Relaxed surfaces of La2NBr2 (R-3m)

Miller indices refer to the conventional cell with roughly a = 3.9 Å, c = 30.0 Å. A slab's termination, or an adsorbate's site, needn't be the most stable one. Unless it was free, the lattice is the bulk crystal's, which may come from another functional.

A (0001) slab (4 Br, 4 La and 2 N atoms), relaxed in r2SCAN+rVV10:
10
Lattice="3.8916 0 0 -1.9458 3.3703 0 0 0 32.5047" pbc="T T F"
Br 0 0 7.82
La 1.946 1.123 9.858
N 0 2.247 11.256
La 0 0 12.655
Br 1.946 1.123 14.692
Br 0 2.247 17.813
La 0 0 19.85
N 1.946 1.123 21.249
La 0 2.247 22.647
Br 0 0 24.685

A (10-14) slab (10 Br, 10 La and 5 N atoms), relaxed in r2SCAN+rVV10:
25
Lattice="3.8916 0 0 0 10.9571 0 0 0 30.8857" pbc="T T F"
La 0 8.32 7.77
Br 1.946 5.986 7.87
Br 1.946 10.762 8.257
N 0 8.219 9.892
La 1.946 7.279 10.945
La 0 10.39 10.881
Br 0 2.262 11.891
N 1.946 9.486 12.231
Br 0 5.913 12.808
La 1.946 0.8 13.885
La 0 8.809 14.059
Br 1.946 3.594 15.033
N 0 0 15.443
Br 1.946 7.363 15.853
La 0 2.148 16.826
La 1.946 10.157 17.001
Br 0 5.044 18.078
N 1.946 1.471 18.654
Br 0 8.695 18.995
La 1.946 3.678 19.941
La 0 0.567 20.004
N 0 2.738 20.994
Br 1.946 0.196 22.628
Br 1.946 4.971 23.016
La 0 2.637 23.115

A (10-17) slab (12 Br, 12 La and 6 N atoms), relaxed in r2SCAN+rVV10:
30
Lattice="3.8916 0 0 -1.9458 12.7163 0 0 0 31.3664" pbc="T T F"
Br 1.946 4.53 7.424
La 0 2.041 7.554
Br 0 12.529 8.23
N 0 2.46 9.637
La 0 4.808 10.067
Br 0 7.81 10.368
La 1.946 1.796 10.879
N 1.946 4.276 11.601
La 1.946 6.845 12.617
Br 0 0.933 13.023
Br 1.946 9.836 13.079
La 0 4.051 13.514
N 0 6.481 14.413
La 0 8.957 15.273
Br 1.946 3.051 15.594
Br 0 11.96 15.773
La 1.946 6.054 16.094
N 1.946 8.53 16.953
La 1.946 10.961 17.852
Br 0 1.362 18.343
Br 0 5.175 18.288
La 0 8.167 18.749
N 0 10.735 19.766
La 1.946 0.5 20.488
Br 1.946 7.202 20.998
La 1.946 10.204 21.299
N 1.946 12.552 21.73
Br 1.946 2.483 23.136
La 0 0.254 23.812
Br 0 10.482 23.942
